Relaxed structures from a DFT study of a free-standing (110) film of 8 cation layers cut from cubic (fluorite, Fm-3m) CeO2; with 2 × (O replaced by 2 F) on each face per 42 Å² cell

They can include metastable forms, forms that only their symmetry keeps from distorting, and reference structures, such as a clean host or a free molecule. Many lattices were held, and may come from another functional. Learned potentials proposed many of the starting structures, and made any amorphous part.

A film (16 Ce, 8 F and 28 O atoms), relaxed in r2SCAN+rVV10:
52
Lattice="5.4268 0 0 0 7.6747 0 0 0 31.5" pbc="T T F"
F 0.024 3.943 7.017
F 5.393 7.646 7.015
Ce 0.005 0.162 9.024
Ce 0.007 3.747 9.026
F 1.342 5.794 9.042
F 4.096 5.789 9.043
O 1.307 1.952 9.136
O 4.133 1.956 9.138
Ce 2.72 1.954 10.905
O 1.371 3.92 10.954
O 4.068 3.92 10.957
Ce 2.72 5.791 11.018
O 1.372 7.663 10.956
O 4.069 7.662 10.953
Ce 0.006 0.042 12.866
O 1.357 1.954 12.858
O 4.082 1.953 12.858
Ce 0.006 3.865 12.87
O 1.368 5.791 12.891
O 4.072 5.791 12.891
O 1.363 0.04 14.79
O 4.076 0.04 14.79
Ce 2.719 1.958 14.781
O 1.362 3.867 14.792
O 4.076 3.868 14.791
Ce 2.719 5.787 14.807
Ce 0.005 0.039 16.694
O 1.363 1.959 16.709
O 4.075 1.958 16.709
Ce 0.005 3.868 16.72
O 1.362 5.786 16.71
O 4.076 5.786 16.711
O 1.357 0.035 18.61
O 4.08 0.035 18.61
Ce 2.719 1.961 18.63
O 1.368 3.872 18.643
O 4.07 3.872 18.642
Ce 2.719 5.784 18.635
Ce 0.005 0.036 20.482
O 1.353 1.906 20.545
O 4.084 1.907 20.545
O 1.353 5.839 20.546
O 4.083 5.838 20.546
Ce 0.005 3.872 20.595
O 1.417 3.873 22.364
O 4.018 3.873 22.363
F 1.382 0.035 22.459
F 4.054 0.036 22.457
Ce 2.718 2.08 22.475
Ce 2.718 5.665 22.476
F 2.722 1.891 24.484
F 2.733 5.863 24.485

A film (16 Ce, 8 F and 28 O atoms), relaxed in r2SCAN+rVV10:
52
Lattice="5.4268 0 0 0 7.6747 0 0 0 31.5" pbc="T T F"
F 0.04 0.069 7.022
F 5.415 3.77 7.022
F 1.356 1.921 9.049
F 4.11 1.916 9.049
Ce 0.021 3.962 9.031
Ce 0.024 7.548 9.03
O 1.323 5.753 9.142
O 4.149 5.757 9.144
Ce 2.736 5.756 10.911
O 1.388 0.047 10.959
O 4.085 0.047 10.963
Ce 2.736 1.918 11.025
O 1.388 3.789 10.963
O 4.084 3.79 10.96
O 1.384 1.918 12.897
O 4.088 1.919 12.897
Ce 0.023 3.845 12.875
O 1.374 5.757 12.864
O 4.099 5.755 12.864
Ce 0.022 7.667 12.875
Ce 2.736 1.919 14.813
O 1.378 3.842 14.798
O 4.092 3.842 14.797
Ce 2.736 5.756 14.787
O 1.378 7.669 14.798
O 4.092 7.67 14.796
O 1.383 1.919 16.721
O 4.097 1.919 16.712
Ce 0.021 3.842 16.714
O 1.383 5.756 16.72
O 4.096 5.756 16.711
Ce 0.021 7.671 16.714
O 1.371 0.001 18.646
O 4.083 0 18.619
Ce 2.744 1.919 18.638
O 1.371 3.838 18.647
O 4.083 3.839 18.618
Ce 2.744 5.757 18.634
Ce 0.033 0.001 20.548
O 4.181 1.92 20.485
Ce 0.033 3.839 20.548
O 4.18 5.757 20.485
O 1.452 1.92 20.617
O 1.452 5.757 20.616
O 4.062 0.002 22.306
O 4.062 3.838 22.306
F 1.419 0.002 22.519
Ce 2.898 1.92 22.468
F 1.419 3.839 22.519
Ce 2.897 5.757 22.466
F 2.734 1.929 24.478
F 2.739 5.767 24.478

A film (16 Ce, 8 F and 28 O atoms), relaxed in r2SCAN+rVV10:
52
Lattice="5.4268 0 0 0 7.6747 0 0 0 31.5" pbc="T T F"
F 0 3.825 7.011
F 5.418 7.663 7.009
F 3.941 1.915 8.928
F 1.474 5.752 8.928
Ce 5.421 3.834 9.031
Ce 5.421 7.671 9.029
O 1.146 1.915 9.248
O 4.269 5.752 9.247
O 4.053 0.097 10.943
Ce 2.627 1.916 10.949
O 4.053 3.733 10.945
O 1.362 3.934 10.944
Ce 2.788 5.752 10.948
O 1.362 7.57 10.944
O 1.324 1.915 12.829
O 4.091 5.752 12.829
O 4.041 1.915 12.914
Ce 5.421 3.834 12.869
O 1.374 5.752 12.914
Ce 5.421 7.671 12.864
O 1.349 0.019 14.787
Ce 2.714 1.919 14.792
O 1.349 3.811 14.788
O 4.066 3.856 14.788
Ce 2.7 5.748 14.792
O 4.065 7.649 14.787
O 1.352 1.92 16.721
O 4.065 1.92 16.698
Ce 5.42 3.834 16.719
O 1.347 5.747 16.698
O 4.061 5.747 16.721
Ce 5.42 7.671 16.693
O 4.067 0.003 18.61
Ce 2.705 1.923 18.633
O 1.354 3.84 18.643
O 4.057 3.827 18.643
Ce 2.707 5.745 18.633
O 1.344 7.665 18.611
O 1.341 1.868 20.543
O 4.07 5.799 20.543
Ce 5.419 7.671 20.483
O 4.071 1.867 20.552
Ce 5.419 3.834 20.597
O 1.341 5.8 20.552
O 1.405 3.831 22.366
O 4.006 3.837 22.366
F 1.37 0.001 22.46
Ce 2.708 2.041 22.48
Ce 2.703 5.626 22.48
F 4.042 7.667 22.461
F 2.734 1.851 24.491
F 2.679 5.814 24.491
